Relaxed structures from a DFT study of Cl substituting for Si at the metastable form of the coincidence interface of tetragonal MoSi2(110) with O-terminated α-quartz SiO2(0001)

They can include metastable forms and reference structures, such as a clean host or a free molecule. Learned potentials proposed many of the starting structures, and made any amorphous part.

A slab (ClMo47O84Si128, net moment 3.6 μB), relaxed in r2SCAN with the first 48 atoms held:
260
Lattice="13.5521 0 0 6.7438 11.755 0 0 0 35.91" pbc="T T F"
Si 11.629 4.915 14.984
Si 16.412 6.561 15.229
Si 6.897 3.696 15.343
Si 12.889 10.057 15.307
Si 10.749 0.169 15.443
Si 2.037 1.526 15.464
O 11.441 3.391 15.498
Si 7.869 8.209 15.552
O 16.243 5.187 16.089
O 13.506 8.804 16.125
O 2.252 0.127 16.235
O 16.265 7.817 16.206
O 7.321 2.45 16.288
O 6.627 4.956 16.338
O 11.479 5.898 16.261
O 17.121 10.687 16.451
O 12.354 11.065 16.483
O 11.217 1.247 16.599
O 8.364 7.029 16.608
O 7.086 9.258 16.568
O 1.825 2.641 16.655
Si 11.406 2.902 17.094
Si 16.162 5.183 17.779
Si 13.852 8.949 17.808
Si 11.579 5.293 17.901
Si 15.999 10.393 17.863
Si 7.041 2.45 17.971
Si 7.023 5.032 18.02
Si 9.335 6.453 18.048
Si 6.999 10.368 17.986
Si 11.564 10.442 18.001
Si 2.583 2.683 18.193
Mo 13.804 3.891 18.23
Mo 16.165 7.792 18.203
Mo 9.335 11.605 18.162
Mo 18.325 11.553 18.248
Mo 4.813 3.811 18.348
Mo 9.316 3.824 18.268
Si 13.864 6.447 18.31
Mo 7.016 7.773 18.266
Mo 11.55 7.816 18.341
Mo 13.792 11.643 18.301
Si 9.194 1.23 18.445
Si 4.851 1.255 18.372
Si 4.839 6.353 18.38
Si 9.421 9.106 18.389
Si 18.327 9.046 18.489
Si 13.203 1.589 18.633
O 3.883 2.497 6.5
O 10.235 9.238 6.721
O 4.847 1.262 6.788
O 8.736 5.081 6.783
O 5.331 7.553 6.796
O 12.907 1.064 6.86
O 15.031 11.203 6.993
O 15.057 5.23 7.103
O 7.736 10.998 7.83
Si 4.484 2.3 7.99
O 8.231 6.04 7.981
O 17.542 9.389 7.967
Si 13.521 0.511 8.24
Si 9.96 9.831 8.201
O 15.643 4.261 8.251
Si 9.053 4.678 8.317
Si 5.045 8.122 8.28
O 9.099 11.272 8.271
O 16.186 9.049 8.382
Si 15.355 10.523 8.403
O 5.636 3.255 8.568
Si 14.59 5.441 8.641
O 10.538 4.721 8.889
O 6.377 8.697 8.984
O 9.105 8.715 9.006
O 11.326 10.262 8.96
O 14.404 1.549 9.115
O 8.249 3.498 9.057
O 13.102 5.116 9.102
O 12.279 0.007 9.15
O 3.602 1.773 9.212
O 14.004 10.1 9.204
O 4.312 7.109 9.308
O 16.298 11.526 9.263
O 15.156 6.665 9.515
Si 6.762 3.43 9.706
Si 7.731 8.614 9.85
Si 11.732 4.973 9.938
Si 2.191 1.687 9.991
Si 12.585 10.152 9.962
Si 17.696 11.651 10.051
Si 16.591 6.887 10.26
O 6.505 4.808 10.51
O 7.72 7.204 10.64
O 6.72 2.171 10.707
O 2.066 3.101 10.769
O 11.42 6.328 10.763
O 12.42 8.805 10.84
O 10.793 1.249 10.925
O 11.86 3.713 10.942
O 7.772 9.834 10.923
O 17.888 10.365 11.033
O 12.561 11.432 10.962
O 2.281 0.48 11.075
O 3.32 5.498 11.051
O 16.436 8.123 11.303
Si 7.167 5.937 11.452
Si 6.375 0.978 11.726
Si 11.922 7.545 11.7
Si 11.227 2.506 11.811
Si 2.563 4.262 11.754
Si 8.367 10.994 11.862
Si 17.18 9.344 12.06
O 8.473 5.297 12.173
O 14.734 4.815 12.391
O 7.763 0.603 12.495
O 6.015 6.388 12.494
O 9.908 3.071 12.575
O 13.176 7.021 12.58
O 10.683 8.015 12.655
O 7.104 11.532 12.726
O 5.237 1.489 12.77
O 3.619 3.656 12.812
O 9.53 10.408 12.838
O 12.354 1.989 12.863
O 16.081 10.186 12.914
O 18.324 8.71 13.033
Si 9.235 4.379 13.247
Si 14.056 5.913 13.349
Si 5.429 7.357 13.639
Si 15.216 11.385 13.561
Si 13.136 0.826 13.657
Si 4.445 2.578 13.665
Si 10.252 9.216 13.65
O 10.439 5.234 13.931
O 15.244 6.667 14.124
O 13.087 5.095 14.349
O 8.138 3.957 14.355
O 11.607 9.699 14.395
O 9.471 0.506 14.526
O 4.319 6.571 14.508
O 14.038 10.762 14.459
O 18.806 11.71 14.535
O 14.227 1.551 14.611
O 3.371 1.828 14.618
O 5.53 3.379 14.559
O 6.721 7.722 14.56
O 9.173 8.722 14.779
Mo 1.443 1.858 20.425
Si 8.215 3.175 20.432
Si 10.45 4.475 20.377
Si 14.955 4.502 20.423
Si 14.995 7.119 20.447
Si 12.706 8.431 20.441
Si 8.195 11.013 20.417
Si 12.713 10.995 20.433
Si 17.191 11.009 20.417
Si 3.675 0.539 20.476
Si 8.174 0.525 20.535
Mo 10.478 1.847 20.515
Mo 5.931 1.859 20.545
Si 3.694 3.201 20.499
Si 12.692 3.279 20.45
Si 5.943 4.45 20.46
Mo 3.677 5.804 20.535
Mo 8.197 5.799 20.469
Mo 12.717 5.817 20.491
Si 5.952 7.086 20.498
Si 10.465 7.106 20.466
Si 8.16 8.386 20.455
Si 17.174 8.394 20.546
Mo 5.942 9.705 20.537
Mo 14.968 9.704 20.54
Si 12.715 0.452 20.598
Mo 10.432 9.723 20.552
Si 4.83 1.219 22.73
Si 9.359 1.223 22.713
Si 13.866 1.236 22.742
Si 2.545 2.527 22.728
Mo 9.339 3.817 22.727
Mo 13.847 3.826 22.726
Si 7.072 5.13 22.72
Si 11.59 5.15 22.723
Si 4.79 6.424 22.73
Si 9.306 6.427 22.703
Si 13.824 6.451 22.72
Mo 7.054 7.746 22.746
Mo 11.58 7.753 22.745
Si 9.321 9.057 22.722
Si 13.842 9.066 22.73
Si 18.359 9.055 22.737
Si 16.076 10.351 22.741
Si 7.069 2.52 22.76
Si 11.587 2.527 22.76
Mo 4.811 3.825 22.765
Si 16.102 5.14 22.752
Mo 16.093 7.741 22.775
Si 7.061 10.348 22.758
Si 11.579 10.359 22.764
Mo 9.293 11.686 22.754
Mo 13.825 11.671 22.782
Mo 18.343 11.667 22.765
Mo 8.2 5.788 24.943
Si 3.675 0.539 24.984
Si 12.706 0.546 25.018
Si 8.211 0.586 25.024
Mo 1.432 1.883 24.995
Mo 5.937 1.878 25.032
Mo 10.488 1.875 25.036
Si 3.699 3.185 25.049
Si 8.218 3.192 24.979
Si 10.455 4.495 24.988
Si 14.964 4.5 25.01
Mo 3.676 5.77 25.006
Mo 12.703 5.811 24.992
Si 5.949 7.07 24.974
Si 10.441 7.101 24.954
Si 14.97 7.136 25.026
Si 8.178 8.375 24.991
Si 17.232 8.407 24.987
Mo 5.93 9.697 24.981
Mo 10.424 9.701 24.982
Mo 14.965 9.72 25.01
Si 8.174 11.003 25.021
Si 17.219 11.012 25.04
Si 12.693 3.201 25.075
Si 5.944 4.463 25.094
Si 12.72 8.424 25.068
Si 12.706 10.998 25.061
Si 13.794 1.398 27.135
Mo 9.386 3.829 27.114
Mo 7.047 7.659 27.116
Si 4.75 1.108 27.244
Si 2.609 2.362 27.22
Si 7.166 2.575 27.234
Mo 13.881 3.911 27.21
Si 9.277 6.392 27.218
Si 4.804 6.472 27.196
Mo 11.554 7.766 27.216
Mo 16.127 7.805 27.193
Si 9.31 8.993 27.243
Si 18.383 9.019 27.248
Si 7.044 10.138 27.238
Mo 9.224 11.611 27.2
Mo 13.806 11.696 27.233
Mo 18.379 11.671 27.23
Si 11.608 5.157 27.327
Si 16.169 5.331 27.322
Si 13.89 6.471 27.288
Si 11.458 10.336 27.306
Si 16.057 10.406 27.254
Si 9.381 1.228 27.384
Mo 4.827 3.759 27.379
Si 7.159 5.123 27.449
Mo 11.568 2.561 27.553
Mo 13.785 9.123 27.635
Si 7.106 11.732 28.928
Si 2.411 3.774 28.995
Si 6 1.733 29.094
Si 12.745 7.241 29.332
Si 14.97 7.788 29.408
Cl 5.965 4.891 29.502

A slab (Mo47O84Si129, net moment 3.6 μB), relaxed in r2SCAN with the first 48 atoms held:
260
Lattice="13.5521 0 0 6.7438 11.755 0 0 0 35.91" pbc="T T F"
Si 11.629 4.915 14.984
Si 16.412 6.561 15.229
Si 6.897 3.696 15.343
Si 12.889 10.057 15.307
Si 10.749 0.169 15.443
Si 2.037 1.526 15.464
O 11.441 3.391 15.498
Si 7.869 8.209 15.552
O 16.243 5.187 16.089
O 13.506 8.804 16.125
O 2.252 0.127 16.235
O 16.265 7.817 16.206
O 7.321 2.45 16.288
O 6.627 4.956 16.338
O 11.479 5.898 16.261
O 17.121 10.687 16.451
O 12.354 11.065 16.483
O 11.217 1.247 16.599
O 8.364 7.029 16.608
O 7.086 9.258 16.568
O 1.825 2.641 16.655
Si 11.406 2.902 17.094
Si 16.162 5.183 17.779
Si 13.852 8.949 17.808
Si 11.579 5.293 17.901
Si 15.999 10.393 17.863
Si 7.041 2.45 17.971
Si 7.023 5.032 18.02
Si 9.335 6.453 18.048
Si 6.999 10.368 17.986
Si 11.564 10.442 18.001
Si 2.583 2.683 18.193
Mo 13.804 3.891 18.23
Mo 16.165 7.792 18.203
Mo 9.335 11.605 18.162
Mo 18.325 11.553 18.248
Mo 4.813 3.811 18.348
Mo 9.316 3.824 18.268
Si 13.864 6.447 18.31
Mo 7.016 7.773 18.266
Mo 11.55 7.816 18.341
Mo 13.792 11.643 18.301
Si 9.194 1.23 18.445
Si 4.851 1.255 18.372
Si 4.839 6.353 18.38
Si 9.421 9.106 18.389
Si 18.327 9.046 18.489
Si 13.203 1.589 18.633
O 3.885 2.493 6.499
O 10.235 9.239 6.722
O 4.848 1.258 6.79
O 8.735 5.081 6.783
O 5.329 7.552 6.796
O 12.908 1.065 6.86
O 15.032 11.204 6.994
O 15.055 5.23 7.102
O 7.736 10.997 7.831
Si 4.486 2.298 7.99
O 8.23 6.04 7.981
O 17.543 9.39 7.969
Si 13.521 0.511 8.241
O 15.643 4.261 8.249
Si 9.96 9.832 8.201
Si 9.052 4.679 8.316
Si 5.044 8.121 8.28
O 9.098 11.272 8.271
O 16.186 9.049 8.381
Si 15.354 10.522 8.403
O 5.637 3.253 8.568
Si 14.59 5.441 8.641
O 10.539 4.723 8.887
O 6.378 8.695 8.983
O 9.105 8.714 9.006
O 11.326 10.263 8.96
O 12.278 0.007 9.149
O 14.403 1.548 9.117
O 8.251 3.499 9.058
O 13.103 5.114 9.104
O 3.602 1.774 9.212
O 14.004 10.098 9.203
O 4.312 7.109 9.309
O 16.297 11.525 9.264
O 15.156 6.665 9.515
Si 6.762 3.431 9.706
Si 7.731 8.614 9.85
Si 11.732 4.973 9.938
Si 2.191 1.687 9.991
Si 12.585 10.152 9.962
Si 17.696 11.65 10.051
Si 16.591 6.887 10.261
O 6.505 4.81 10.508
O 7.721 7.206 10.643
O 6.72 2.173 10.709
O 2.065 3.101 10.77
O 11.421 6.328 10.763
O 12.42 8.806 10.841
O 10.793 1.247 10.927
O 11.857 3.712 10.941
O 7.771 9.836 10.921
O 17.889 10.363 11.032
O 12.563 11.434 10.96
O 2.283 0.48 11.075
O 3.32 5.498 11.051
O 16.434 8.123 11.303
Si 7.167 5.937 11.452
Si 6.375 0.979 11.726
Si 11.922 7.546 11.7
Si 11.226 2.505 11.812
Si 2.563 4.262 11.754
Si 8.367 10.995 11.862
Si 17.18 9.344 12.06
O 8.473 5.296 12.172
O 14.733 4.816 12.39
O 7.762 0.604 12.496
O 6.015 6.387 12.495
O 9.907 3.07 12.576
O 13.176 7.023 12.581
O 10.683 8.015 12.655
O 7.104 11.533 12.725
O 5.236 1.489 12.77
O 3.617 3.656 12.812
O 9.53 10.407 12.838
O 12.354 1.99 12.863
O 16.081 10.187 12.913
O 18.323 8.709 13.033
Si 9.235 4.379 13.247
Si 14.056 5.914 13.349
Si 5.429 7.357 13.639
Si 15.216 11.385 13.561
Si 13.136 0.826 13.657
Si 4.445 2.578 13.665
Si 10.252 9.216 13.65
O 10.439 5.234 13.93
O 15.244 6.667 14.124
O 13.087 5.095 14.349
O 8.138 3.957 14.356
O 11.607 9.699 14.394
O 9.471 0.506 14.527
O 4.319 6.57 14.508
O 14.038 10.761 14.459
O 18.806 11.71 14.535
O 14.227 1.552 14.611
O 3.372 1.828 14.619
O 5.531 3.379 14.558
O 6.721 7.722 14.56
O 9.173 8.722 14.779
Mo 1.441 1.856 20.424
Si 8.218 3.176 20.433
Si 10.449 4.473 20.381
Si 14.953 4.501 20.423
Si 14.995 7.119 20.445
Si 12.707 8.432 20.435
Si 8.195 11.012 20.422
Si 12.713 10.995 20.433
Si 17.193 11.009 20.42
Si 3.674 0.538 20.474
Si 8.175 0.526 20.535
Mo 10.479 1.846 20.517
Mo 5.932 1.862 20.541
Si 3.691 3.2 20.491
Si 12.69 3.277 20.453
Si 5.946 4.452 20.455
Mo 3.678 5.804 20.535
Mo 8.198 5.8 20.468
Mo 12.716 5.815 20.489
Si 5.954 7.089 20.501
Si 10.464 7.106 20.464
Si 8.158 8.385 20.46
Si 17.176 8.396 20.545
Mo 5.942 9.705 20.541
Mo 14.97 9.704 20.536
Si 12.714 0.452 20.602
Mo 10.43 9.722 20.552
Si 4.826 1.216 22.726
Si 9.36 1.227 22.715
Si 2.539 2.521 22.719
Mo 4.808 3.827 22.749
Mo 9.338 3.822 22.742
Mo 13.845 3.821 22.728
Si 7.081 5.135 22.713
Si 11.585 5.144 22.719
Si 16.098 5.14 22.749
Si 4.792 6.431 22.73
Si 9.303 6.425 22.695
Si 13.821 6.451 22.715
Mo 11.58 7.752 22.738
Si 9.32 9.057 22.726
Si 13.844 9.067 22.721
Si 18.362 9.056 22.742
Si 13.865 1.233 22.751
Si 7.076 2.52 22.756
Si 11.584 2.525 22.772
Mo 7.057 7.742 22.76
Mo 16.095 7.744 22.768
Si 7.06 10.346 22.767
Si 11.579 10.361 22.761
Si 16.074 10.354 22.753
Mo 9.291 11.684 22.755
Mo 13.826 11.672 22.767
Mo 18.344 11.668 22.776
Si 10.455 7.105 24.92
Si 3.683 0.539 25.005
Si 12.707 0.544 25.042
Si 8.215 0.576 25.015
Mo 1.43 1.873 25.004
Mo 5.937 1.87 24.988
Si 3.682 3.176 25.015
Si 8.207 3.189 25.028
Si 5.914 4.464 24.989
Si 10.449 4.49 25.027
Si 14.963 4.49 25.015
Mo 3.674 5.784 24.992
Mo 8.19 5.784 24.987
Mo 12.706 5.803 24.976
Si 5.945 7.075 25.028
Si 14.982 7.149 24.994
Si 8.184 8.368 25.017
Si 12.725 8.434 25.049
Si 17.232 8.41 24.993
Mo 5.934 9.689 24.992
Mo 10.431 9.705 24.975
Mo 14.962 9.729 25.003
Si 8.182 11.003 25.031
Si 17.221 11.01 25.042
Mo 10.477 1.881 25.062
Si 12.706 3.202 25.084
Si 12.715 11.007 25.058
Si 13.905 6.485 27.141
Mo 11.584 7.763 27.147
Si 13.803 1.408 27.168
Si 2.635 2.306 27.249
Si 7.005 2.517 27.247
Mo 4.754 3.782 27.192
Mo 9.35 3.866 27.22
Mo 13.872 3.921 27.232
Si 6.99 5.006 27.215
Si 9.43 6.453 27.176
Mo 7.1 7.611 27.24
Mo 16.144 7.802 27.198
Si 7.061 10.11 27.221
Si 16.038 10.385 27.219
Mo 9.236 11.582 27.219
Mo 18.372 11.652 27.243
Si 4.834 1.193 27.251
Si 16.125 5.328 27.263
Si 4.781 6.422 27.274
Si 9.366 9.009 27.257
Si 18.418 8.98 27.262
Si 11.517 10.343 27.287
Mo 13.818 11.739 27.252
Si 9.356 1.236 27.427
Si 11.635 5.175 27.35
Mo 11.536 2.554 27.513
Mo 13.789 9.044 27.892
Si 7.087 11.693 28.922
Si 2.545 3.803 28.951
Si 8.152 5.874 29.023
Si 12.698 6.79 29.249
Si 14.973 7.466 29.371
Si 13.415 10.792 29.465
